Relaxed structures from a DFT study of B substituting for Si at the coincidence interface of C54 TiSi2(001) with Ta-terminated WC-type TaN(0001)

They can include metastable forms and reference structures, such as a clean host or a free molecule. Learned potentials proposed many of the starting structures, and made any amorphous part.

A periodic cell (BN57Si83Ta76Ti42), relaxed in r2SCAN with the first 59 atoms held:
259
Lattice="11.873 4.1324 0 2.3153 12.3972 0 0.4343 0.3208 24.1686" pbc="T T T"
Si 9.677 5.184 0.043
Si 1.862 6.778 0.019
Si 11.534 9.243 0.044
Si 6.886 9.517 0.03
Si 9.254 13.651 0
Si 4.654 2.365 0.056
Si 4.646 5.151 0.074
Si 6.914 6.719 0.055
Si 11.966 6.687 0.053
Ti 7.105 4.066 0.214
Ti 4.449 7.797 0.209
Si 2.211 9.549 0.192
Ti 6.93 12.13 0.25
Si 11.642 14.684 0.176
Ti 2.358 3.856 0.275
Ti 9.185 8.05 0.252
Ti 11.47 12.011 0.262
Ti 2.332 12.211 0.251
Si 2.337 1.17 0.476
Si 9.191 10.695 0.472
N 4.454 2.196 20.539
N 1.575 2.393 20.547
N 8.96 4.377 20.502
N 6.085 4.59 20.497
N 3.201 4.788 20.518
N 10.556 6.762 20.51
N 7.686 6.989 20.485
N 4.837 7.207 20.481
N 1.982 7.398 20.511
N 12.201 9.172 20.499
N 9.325 9.377 20.541
N 6.466 9.595 20.469
N 3.54 9.807 20.475
N 8.063 11.978 20.526
N 5.159 12.203 20.525
N 12.563 14.166 20.527
N 9.671 14.342 20.477
N 14.159 16.542 20.509
N 10.945 11.767 20.552
Ta 7.452 3.585 21.884
Ta 4.952 8.907 21.865
Ta 6.556 11.261 21.943
Ta 8.157 13.649 21.947
Ta 4.6 3.892 22.011
Ta 1.677 4.059 21.974
Ta 11.893 5.793 21.985
Ta 8.993 6.063 21.969
Ta 6.201 6.26 21.992
Ta 3.402 6.442 21.974
Ta 10.73 8.451 21.969
Ta 7.803 8.623 21.984
Ta 2.095 9.028 22.011
Ta 12.369 10.837 21.98
Ta 3.634 11.432 21.972
Ta 11.091 13.462 21.982
Ta 12.641 15.888 22.016
Ta 2.965 1.464 22.104
Ta 9.436 11.041 22.095
Si 5.025 10.939 24.163
Ti 3.345 5.947 2.217
Ti 8.17 5.948 2.207
Si 8.234 3.202 2.311
Si 5.736 4.542 2.284
Si 10.525 4.527 2.312
Si 0.96 4.577 2.294
Si 5.78 7.349 2.285
Si 10.551 7.325 2.277
Si 3.279 8.683 2.302
Si 8.039 8.727 2.35
Ti 5.707 10.077 2.283
Si 12.847 11.502 2.333
Ti 8.115 14.22 2.313
Ti 1.014 1.847 2.4
Si 3.469 3.182 2.393
Ti 10.499 10.055 2.403
Si 3.405 11.479 2.394
Si 8.09 11.495 2.423
Si 5.752 12.81 2.429
Si 10.418 12.822 2.402
Ti 12.852 14.212 2.378
Si 8.066 4.58 4.427
Ti 5.706 5.95 4.436
Ti 10.486 5.952 4.442
Si 3.355 7.326 4.439
Si 8.13 7.326 4.407
Si 5.639 8.677 4.413
Si 0.949 0.433 4.492
Ti 3.354 1.833 4.524
Si 5.777 3.235 4.473
Si 1.009 3.252 4.516
Si 3.288 4.586 4.454
Si 10.427 8.658 4.498
Ti 3.295 10.067 4.477
Ti 8.055 10.076 4.492
Ti 12.819 10.088 4.48
Si 5.7 11.442 4.479
Si 10.456 11.481 4.512
Si 12.771 12.831 4.496
Si 8.028 12.86 4.512
Ti 10.429 14.25 4.491
Si 12.829 15.614 4.494
Si 9.222 6.63 6.545
Ti 6.884 8.034 6.519
Si 4.529 9.368 6.549
Si 6.871 2.541 6.635
Ti 4.517 3.913 6.609
Ti 9.279 3.915 6.611
Si 6.928 5.283 6.59
Si 11.691 5.311 6.617
Si 4.456 6.616 6.591
Ti 2.125 8.024 6.61
Si 9.295 9.442 6.59
Si 6.852 10.814 6.587
Si 11.601 10.795 6.623
Ti 4.504 12.182 6.577
Ti 9.25 12.211 6.637
Si 6.905 13.58 6.632
Si 11.655 13.586 6.624
Si 13.962 14.931 6.624
Si 2.1 2.533 6.651
Si 2.172 5.296 6.654
Ti 11.628 8.029 6.662
Si 6.774 6.684 8.626
Si 6.845 9.429 8.631
Si 4.527 10.722 8.594
Si 2.178 1.122 8.724
Si 4.446 2.528 8.741
Si 9.252 5.356 8.733
Ti 9.239 8.02 8.664
Si 2.132 9.444 8.729
Si 9.163 10.771 8.71
Ti 6.897 3.932 8.818
Si 4.535 5.298 8.773
Si 2.01 6.678 8.798
Ti 4.447 8.023 8.769
Si 11.605 9.47 8.777
Ti 6.859 12.175 8.769
Ti 11.572 12.207 8.765
Si 9.275 13.634 8.813
Si 11.53 14.939 8.783
Ti 13.886 16.351 8.786
Ti 2.078 3.914 8.86
Si 11.551 6.638 8.851
Si 7.965 8.751 10.587
Si 3.484 11.434 10.563
Ti 1.07 1.779 10.838
Ti 3.191 5.775 10.847
Ti 7.848 6.164 10.785
Ti 10.273 10.029 10.841
Ti 5.684 10.079 10.818
Ti 7.907 14.337 10.819
Ti 12.906 14.352 10.863
Si 3.32 3.146 11.01
Si 9.4 4.2 10.955
Si 5.761 4.592 11.01
Si 10.223 7.264 10.996
Si 3.329 8.664 11.043
Si 12.682 11.712 10.961
Si 5.653 12.691 10.981
Si 10.201 12.758 11.004
Si 5.532 7.457 11.056
Si 12.492 8.829 11.063
Si 8.013 11.537 11.083
B 11.549 4.193 11.49
Ta 7.493 3.633 13.15
Ta 7.83 8.649 13.139
Ta 3.648 11.465 13.134
Ta 3.03 1.499 13.222
Ta 4.62 3.836 13.23
Ta 9.116 6.033 13.223
Ta 6.203 6.226 13.224
Ta 1.791 4.023 13.267
Ta 11.949 5.773 13.306
Ta 10.768 8.404 13.262
Ta 4.938 8.87 13.297
Ta 2.032 8.996 13.276
Ta 12.384 10.704 13.257
Ta 9.484 11.029 13.29
Ta 6.555 11.267 13.288
Ta 11.102 13.402 13.286
Ta 8.256 13.584 13.319
Ta 12.654 15.77 13.319
Ta 3.367 6.484 13.372
N 4.511 2.173 14.724
N 1.61 2.382 14.734
N 8.967 4.354 14.716
N 6.123 4.559 14.693
N 3.244 4.786 14.747
N 10.593 6.76 14.747
N 7.726 6.97 14.668
N 12.247 9.104 14.749
N 9.342 9.351 14.699
N 6.459 9.581 14.703
N 3.557 9.802 14.716
N 10.973 11.729 14.74
N 5.172 12.197 14.7
N 9.71 14.368 14.728
N 14.18 16.518 14.729
N 4.871 7.191 14.754
N 1.95 7.385 14.774
N 8.076 11.942 14.756
N 12.581 14.129 14.764
Ta 7.488 3.629 16.142
Ta 6.23 6.242 16.149
Ta 7.839 8.634 16.136
Ta 3.686 11.464 16.148
Ta 2.989 1.453 16.164
Ta 4.612 3.841 16.163
Ta 1.731 4.052 16.178
Ta 11.978 5.804 16.175
Ta 9.096 6.026 16.15
Ta 3.348 6.453 16.188
Ta 10.715 8.41 16.171
Ta 4.959 8.857 16.162
Ta 2.076 9.066 16.18
Ta 12.334 10.797 16.185
Ta 9.454 11.017 16.179
Ta 6.569 11.245 16.163
Ta 11.069 13.411 16.179
Ta 8.19 13.632 16.173
Ta 12.676 15.811 16.179
N 4.48 2.181 17.625
N 1.602 2.395 17.632
N 8.975 4.361 17.609
N 6.101 4.574 17.606
N 3.222 4.785 17.628
N 10.59 6.751 17.62
N 7.716 6.973 17.603
N 4.842 7.187 17.611
N 1.957 7.401 17.631
N 12.213 9.138 17.628
N 9.33 9.362 17.619
N 6.456 9.583 17.605
N 3.567 9.804 17.61
N 10.948 11.748 17.632
N 8.068 11.968 17.624
N 5.179 12.195 17.617
N 12.562 14.145 17.63
N 9.682 14.361 17.616
N 14.174 16.538 17.621
Ta 4.95 8.862 19.045
Ta 2.972 1.462 19.095
Ta 7.473 3.634 19.051
Ta 4.592 3.849 19.075
Ta 1.711 4.067 19.082
Ta 11.962 5.813 19.079
Ta 9.087 6.032 19.062
Ta 6.209 6.247 19.054
Ta 3.336 6.458 19.074
Ta 10.704 8.426 19.076
Ta 7.831 8.648 19.056
Ta 2.066 9.076 19.075
Ta 12.328 10.814 19.082
Ta 9.448 11.032 19.096
Ta 6.563 11.256 19.064
Ta 3.676 11.473 19.064
Ta 11.06 13.419 19.078
Ta 8.175 13.638 19.071
Ta 12.668 15.817 19.076

A periodic cell (BN57Si83Ta76Ti42), relaxed in r2SCAN with the first 59 atoms held:
259
Lattice="11.873 4.1324 0 2.3153 12.3972 0 0.4343 0.3208 24.1686" pbc="T T T"
Si 9.677 5.184 0.043
Si 1.862 6.778 0.019
Si 11.534 9.243 0.044
Si 6.886 9.517 0.03
Si 9.254 13.651 0
Si 4.654 2.365 0.056
Si 4.646 5.151 0.074
Si 6.914 6.719 0.055
Si 11.966 6.687 0.053
Ti 7.105 4.066 0.214
Ti 4.449 7.797 0.209
Si 2.211 9.549 0.192
Ti 6.93 12.13 0.25
Si 11.642 14.684 0.176
Ti 2.358 3.856 0.275
Ti 9.185 8.05 0.252
Ti 11.47 12.011 0.262
Ti 2.332 12.211 0.251
Si 2.337 1.17 0.476
Si 9.191 10.695 0.472
N 4.454 2.196 20.539
N 1.575 2.393 20.547
N 8.96 4.377 20.502
N 6.085 4.59 20.497
N 3.201 4.788 20.518
N 10.556 6.762 20.51
N 7.686 6.989 20.485
N 4.837 7.207 20.481
N 1.982 7.398 20.511
N 12.201 9.172 20.499
N 9.325 9.377 20.541
N 6.466 9.595 20.469
N 3.54 9.807 20.475
N 8.063 11.978 20.526
N 5.159 12.203 20.525
N 12.563 14.166 20.527
N 9.671 14.342 20.477
N 14.159 16.542 20.509
N 10.945 11.767 20.552
Ta 7.452 3.585 21.884
Ta 4.952 8.907 21.865
Ta 6.556 11.261 21.943
Ta 8.157 13.649 21.947
Ta 4.6 3.892 22.011
Ta 1.677 4.059 21.974
Ta 11.893 5.793 21.985
Ta 8.993 6.063 21.969
Ta 6.201 6.26 21.992
Ta 3.402 6.442 21.974
Ta 10.73 8.451 21.969
Ta 7.803 8.623 21.984
Ta 2.095 9.028 22.011
Ta 12.369 10.837 21.98
Ta 3.634 11.432 21.972
Ta 11.091 13.462 21.982
Ta 12.641 15.888 22.016
Ta 2.965 1.464 22.104
Ta 9.436 11.041 22.095
Si 5.025 10.939 24.163
Ti 3.358 5.946 2.212
Ti 8.181 5.951 2.209
Si 8.249 3.207 2.305
Si 10.54 4.533 2.309
Si 0.972 4.578 2.286
Si 5.748 4.55 2.285
Si 10.563 7.324 2.266
Si 5.793 7.353 2.286
Si 3.293 8.685 2.295
Ti 5.721 10.078 2.281
Si 12.858 11.501 2.319
Ti 8.129 14.226 2.305
Ti 1.026 1.848 2.394
Si 3.485 3.185 2.384
Si 8.05 8.725 2.351
Ti 10.511 10.056 2.389
Si 3.417 11.482 2.384
Si 8.1 11.5 2.415
Si 5.767 12.817 2.424
Si 10.43 12.825 2.396
Ti 12.865 14.216 2.371
Si 3.336 4.586 4.448
Si 8.105 4.581 4.435
Ti 5.751 5.953 4.44
Ti 10.521 5.957 4.436
Si 3.403 7.326 4.424
Si 8.17 7.331 4.418
Si 5.673 8.678 4.423
Si 0.99 0.433 4.485
Ti 3.399 1.839 4.517
Si 5.815 3.241 4.463
Si 1.049 3.256 4.494
Si 10.463 8.658 4.474
Ti 3.341 10.066 4.457
Ti 8.093 10.079 4.476
Ti 12.861 10.086 4.455
Si 5.732 11.451 4.47
Si 10.502 11.476 4.488
Si 12.816 12.831 4.479
Si 8.06 12.861 4.495
Ti 10.466 14.251 4.481
Si 12.859 15.618 4.481
Ti 6.911 8.029 6.54
Si 2.141 2.535 6.631
Si 6.92 2.558 6.622
Ti 4.566 3.907 6.606
Ti 9.336 3.906 6.624
Si 2.217 5.298 6.628
Si 6.981 5.291 6.601
Si 11.739 5.341 6.593
Si 4.5 6.625 6.591
Si 9.267 6.606 6.567
Ti 2.173 8.013 6.582
Ti 11.678 8.052 6.628
Si 4.561 9.396 6.569
Si 9.325 9.409 6.561
Si 2.144 10.805 6.572
Si 6.887 10.818 6.553
Si 11.657 10.78 6.592
Ti 4.539 12.178 6.589
Ti 9.302 12.206 6.592
Si 6.961 13.584 6.626
Si 11.701 13.565 6.592
Si 2.199 9.434 8.63
Si 6.834 9.48 8.599
Si 9.25 10.752 8.615
Si 2.316 1.168 8.732
Si 6.795 6.682 8.672
Ti 9.265 8.01 8.665
Si 4.486 10.761 8.685
Ti 6.931 12.166 8.738
Ti 11.621 12.189 8.724
Si 9.377 13.606 8.728
Ti 14.04 16.359 8.698
Si 4.619 2.503 8.768
Ti 2.18 3.902 8.805
Ti 6.996 3.955 8.832
Si 4.558 5.321 8.759
Si 9.371 5.294 8.79
Si 2.053 6.644 8.757
Si 11.613 6.687 8.786
Ti 4.472 8.03 8.773
Si 11.63 9.485 8.769
Si 11.67 14.883 8.802
Si 7.928 8.791 10.536
Si 3.836 11.954 10.633
Ti 1.163 2.142 10.828
Ti 7.935 6.123 10.805
Ti 10.195 9.993 10.83
Ti 5.773 10.2 10.848
Ti 13.269 14.457 10.794
Ti 6.096 2.21 10.852
Ti 3.105 5.541 10.851
Si 3.575 2.925 10.997
Si 8.693 3.398 11.012
Si 5.665 4.774 11.011
Si 10.299 7.254 10.997
Si 9.752 12.475 10.973
Si 11.029 4.653 11.098
Si 5.739 7.594 11.078
Si 3.295 8.284 11.124
Si 12.444 8.91 11.092
Si 12.305 12.045 11.125
Si 6.805 12.601 11.23
B 7.968 10.563 11.59
Ta 3.008 1.446 13.205
Ta 7.41 3.668 13.242
Ta 4.597 3.864 13.25
Ta 9.131 6.037 13.242
Ta 7.818 8.631 13.16
Ta 3.643 11.454 13.162
Ta 11.039 13.44 13.185
Ta 1.779 4.035 13.286
Ta 11.972 5.796 13.303
Ta 6.208 6.235 13.261
Ta 3.351 6.489 13.335
Ta 10.764 8.411 13.281
Ta 4.923 8.858 13.308
Ta 2.022 9.035 13.264
Ta 12.356 10.719 13.259
Ta 9.463 11.021 13.321
Ta 8.191 13.601 13.334
Ta 12.623 15.785 13.262
Ta 6.557 11.225 13.365
N 4.475 2.178 14.731
N 1.611 2.378 14.73
N 8.955 4.358 14.722
N 6.087 4.584 14.741
N 7.723 6.969 14.688
N 9.332 9.352 14.718
N 6.455 9.556 14.735
N 3.543 9.798 14.718
N 10.964 11.759 14.723
N 5.161 12.188 14.724
N 12.545 14.136 14.717
N 9.675 14.368 14.724
N 14.157 16.519 14.714
N 3.229 4.795 14.758
N 10.594 6.761 14.753
N 4.846 7.192 14.76
N 1.944 7.393 14.752
N 12.241 9.107 14.756
N 8.066 11.951 14.779
Ta 2.977 1.452 16.17
Ta 7.475 3.633 16.16
Ta 4.594 3.846 16.177
Ta 1.722 4.056 16.184
Ta 11.97 5.803 16.175
Ta 9.09 6.027 16.16
Ta 6.215 6.247 16.168
Ta 3.332 6.458 16.188
Ta 10.711 8.414 16.179
Ta 7.834 8.633 16.154
Ta 4.945 8.855 16.171
Ta 2.058 9.07 16.168
Ta 12.327 10.806 16.177
Ta 9.449 11.025 16.191
Ta 6.558 11.244 16.191
Ta 3.669 11.462 16.152
Ta 11.055 13.417 16.158
Ta 8.175 13.636 16.186
Ta 12.661 15.812 16.164
N 4.469 2.182 17.632
N 1.595 2.395 17.634
N 8.971 4.361 17.612
N 6.091 4.577 17.617
N 3.212 4.789 17.632
N 10.586 6.752 17.623
N 7.711 6.974 17.612
N 4.831 7.189 17.617
N 1.947 7.406 17.627
N 12.208 9.144 17.63
N 9.327 9.364 17.626
N 6.449 9.58 17.615
N 3.555 9.804 17.611
N 10.943 11.756 17.627
N 8.063 11.971 17.633
N 5.168 12.195 17.624
N 12.551 14.147 17.618
N 9.676 14.361 17.618
N 14.164 16.537 17.618
Ta 4.943 8.863 19.049
Ta 2.967 1.462 19.099
Ta 7.47 3.635 19.055
Ta 4.587 3.851 19.081
Ta 1.707 4.069 19.085
Ta 11.959 5.813 19.08
Ta 9.084 6.033 19.066
Ta 6.205 6.248 19.061
Ta 3.33 6.46 19.075
Ta 10.702 8.428 19.079
Ta 7.828 8.649 19.063
Ta 2.06 9.078 19.072
Ta 12.324 10.817 19.081
Ta 9.446 11.034 19.1
Ta 6.558 11.256 19.072
Ta 3.67 11.473 19.066
Ta 11.057 13.421 19.074
Ta 8.171 13.639 19.076
Ta 12.664 15.816 19.073

A periodic cell (BN57Si83Ta76Ti42), relaxed in r2SCAN with the first 59 atoms held:
259
Lattice="11.873 4.1324 0 2.3153 12.3972 0 0.4343 0.3208 24.1686" pbc="T T T"
Si 9.677 5.184 0.043
Si 1.862 6.778 0.019
Si 11.534 9.243 0.044
Si 6.886 9.517 0.03
Si 9.254 13.651 0
Si 4.654 2.365 0.056
Si 4.646 5.151 0.074
Si 6.914 6.719 0.055
Si 11.966 6.687 0.053
Ti 7.105 4.066 0.214
Ti 4.449 7.797 0.209
Si 2.211 9.549 0.192
Ti 6.93 12.13 0.25
Si 11.642 14.684 0.176
Ti 2.358 3.856 0.275
Ti 9.185 8.05 0.252
Ti 11.47 12.011 0.262
Ti 2.332 12.211 0.251
Si 2.337 1.17 0.476
Si 9.191 10.695 0.472
N 4.454 2.196 20.539
N 1.575 2.393 20.547
N 8.96 4.377 20.502
N 6.085 4.59 20.497
N 3.201 4.788 20.518
N 10.556 6.762 20.51
N 7.686 6.989 20.485
N 4.837 7.207 20.481
N 1.982 7.398 20.511
N 12.201 9.172 20.499
N 9.325 9.377 20.541
N 6.466 9.595 20.469
N 3.54 9.807 20.475
N 8.063 11.978 20.526
N 5.159 12.203 20.525
N 12.563 14.166 20.527
N 9.671 14.342 20.477
N 14.159 16.542 20.509
N 10.945 11.767 20.552
Ta 7.452 3.585 21.884
Ta 4.952 8.907 21.865
Ta 6.556 11.261 21.943
Ta 8.157 13.649 21.947
Ta 4.6 3.892 22.011
Ta 1.677 4.059 21.974
Ta 11.893 5.793 21.985
Ta 8.993 6.063 21.969
Ta 6.201 6.26 21.992
Ta 3.402 6.442 21.974
Ta 10.73 8.451 21.969
Ta 7.803 8.623 21.984
Ta 2.095 9.028 22.011
Ta 12.369 10.837 21.98
Ta 3.634 11.432 21.972
Ta 11.091 13.462 21.982
Ta 12.641 15.888 22.016
Ta 2.965 1.464 22.104
Ta 9.436 11.041 22.095
Si 5.025 10.939 24.163
Ti 3.343 5.911 2.215
Ti 8.165 5.914 2.212
Si 8.23 3.172 2.309
Si 0.957 4.54 2.291
Si 5.73 4.509 2.289
Si 10.521 4.491 2.311
Si 5.778 7.31 2.292
Si 10.548 7.288 2.271
Si 3.273 8.647 2.299
Ti 5.704 10.036 2.286
Si 12.841 11.461 2.324
Ti 8.109 14.186 2.313
Ti 1.009 1.807 2.398
Si 3.466 3.147 2.391
Si 8.035 8.683 2.36
Ti 10.494 10.015 2.392
Si 3.402 11.438 2.387
Si 8.082 11.457 2.424
Si 5.743 12.77 2.426
Si 10.414 12.787 2.399
Ti 12.846 14.178 2.373
Si 8.079 4.53 4.44
Ti 10.502 5.903 4.439
Si 3.383 7.275 4.433
Si 8.152 7.277 4.427
Si 5.661 8.626 4.432
Si 0.975 0.378 4.485
Ti 3.379 1.783 4.52
Si 1.032 3.2 4.5
Si 5.795 3.19 4.482
Si 3.315 4.538 4.458
Ti 5.728 5.901 4.456
Si 10.434 8.61 4.486
Ti 3.325 10.015 4.469
Ti 8.076 10.03 4.497
Ti 12.84 10.036 4.468
Si 5.724 11.396 4.483
Si 10.469 11.432 4.487
Si 8.036 12.816 4.507
Si 12.793 12.784 4.479
Ti 10.443 14.205 4.487
Si 12.845 15.568 4.489
Si 2.123 2.448 6.638
Ti 4.527 3.834 6.625
Ti 9.299 3.824 6.624
Si 2.175 5.215 6.639
Si 6.951 5.208 6.624
Si 11.707 5.241 6.588
Si 4.468 6.55 6.609
Si 9.236 6.524 6.569
Ti 2.132 7.934 6.585
Ti 6.892 7.949 6.553
Ti 11.651 7.952 6.624
Si 4.545 9.307 6.576
Si 9.292 9.343 6.596
Si 2.103 10.69 6.59
Si 6.856 10.728 6.595
Si 11.613 10.704 6.584
Ti 4.508 12.086 6.588
Ti 9.256 12.114 6.603
Si 6.922 13.504 6.64
Si 11.654 13.487 6.591
Si 6.885 2.452 6.657
Si 2.271 1.049 8.713
Si 6.786 6.607 8.698
Ti 9.284 7.914 8.686
Si 2.162 9.333 8.698
Si 6.849 9.357 8.656
Si 11.552 9.366 8.707
Si 4.506 10.655 8.67
Si 9.183 10.715 8.7
Ti 11.612 12.056 8.697
Ti 13.999 16.241 8.691
Si 4.541 2.429 8.786
Ti 2.143 3.801 8.818
Si 4.531 5.233 8.798
Si 9.345 5.184 8.805
Si 2.058 6.631 8.752
Si 11.619 6.553 8.775
Ti 4.459 7.946 8.792
Ti 6.911 12.096 8.791
Si 9.33 13.488 8.752
Si 11.622 14.794 8.778
Ti 6.938 3.852 8.861
B 12.507 10.661 10.339
Si 7.925 8.55 10.6
Si 3.447 11.487 10.626
Ti 1.159 1.796 10.802
Ti 3.009 5.633 10.845
Ti 7.941 5.937 10.815
Ti 10.207 9.838 10.806
Ti 5.713 10.031 10.839
Ti 8.243 14.435 10.846
Ti 12.967 14.187 10.851
Si 3.468 3.046 10.999
Si 8.521 3.168 11.039
Si 10.805 4.578 11.03
Si 5.637 4.67 11.018
Si 10.303 7.121 11.036
Si 5.794 12.674 11.048
Si 5.528 7.387 11.08
Si 3.232 8.379 11.129
Si 12.454 8.71 11.1
Si 8.144 11.655 11.085
Si 11.08 12.223 11.105
Ta 7.835 8.66 13.147
Ta 12.387 10.802 13.12
Ta 2.992 1.506 13.245
Ta 9.496 11.075 13.242
Ta 3.697 11.489 13.156
Ta 7.382 3.656 13.272
Ta 4.578 3.864 13.253
Ta 1.788 4.058 13.278
Ta 11.936 5.806 13.272
Ta 9.111 6.046 13.266
Ta 6.212 6.226 13.266
Ta 3.365 6.529 13.33
Ta 10.754 8.444 13.265
Ta 4.968 8.876 13.302
Ta 2.069 9.098 13.308
Ta 6.553 11.259 13.303
Ta 11.06 13.518 13.251
Ta 12.619 15.806 13.272
Ta 8.168 13.588 13.351
N 4.474 2.198 14.749
N 1.591 2.402 14.734
N 8.95 4.371 14.731
N 10.591 6.784 14.741
N 7.721 6.987 14.698
N 1.949 7.415 14.731
N 12.246 9.17 14.701
N 9.343 9.382 14.686
N 6.468 9.593 14.721
N 3.573 9.829 14.727
N 10.973 11.78 14.69
N 5.172 12.211 14.716
N 12.557 14.163 14.747
N 14.162 16.542 14.709
N 6.075 4.596 14.751
N 3.227 4.822 14.751
N 4.86 7.212 14.761
N 8.07 11.955 14.762
N 9.659 14.385 14.751
Ta 7.84 8.653 16.143
Ta 12.33 10.828 16.145
Ta 2.974 1.471 16.176
Ta 7.472 3.647 16.171
Ta 4.589 3.863 16.183
Ta 1.715 4.082 16.171
Ta 11.968 5.824 16.168
Ta 9.091 6.046 16.162
Ta 6.216 6.265 16.17
Ta 3.334 6.478 16.181
Ta 10.714 8.438 16.16
Ta 4.955 8.874 16.168
Ta 2.067 9.088 16.174
Ta 9.454 11.039 16.163
Ta 6.566 11.258 16.173
Ta 3.676 11.482 16.153
Ta 11.058 13.431 16.168
Ta 8.173 13.647 16.188
Ta 12.665 15.831 16.171
N 4.468 2.193 17.635
N 1.592 2.411 17.631
N 8.972 4.373 17.616
N 6.089 4.588 17.621
N 3.209 4.803 17.628
N 10.588 6.768 17.618
N 7.712 6.988 17.612
N 4.833 7.201 17.616
N 1.947 7.416 17.62
N 12.208 9.161 17.616
N 9.331 9.379 17.615
N 6.454 9.594 17.61
N 3.561 9.817 17.612
N 10.946 11.763 17.617
N 8.066 11.978 17.627
N 5.172 12.206 17.622
N 12.555 14.158 17.623
N 9.674 14.37 17.624
N 14.166 16.552 17.618
Ta 4.946 8.87 19.048
Ta 2.966 1.469 19.098
Ta 7.47 3.641 19.058
Ta 4.585 3.857 19.081
Ta 1.706 4.077 19.08
Ta 11.959 5.821 19.078
Ta 9.085 6.04 19.065
Ta 6.205 6.255 19.061
Ta 3.33 6.467 19.072
Ta 10.703 8.436 19.071
Ta 7.831 8.657 19.059
Ta 2.062 9.084 19.072
Ta 12.324 10.823 19.072
Ta 9.448 11.04 19.092
Ta 6.56 11.262 19.067
Ta 3.672 11.48 19.065
Ta 11.057 13.425 19.075
Ta 8.171 13.643 19.076
Ta 12.665 15.823 19.075
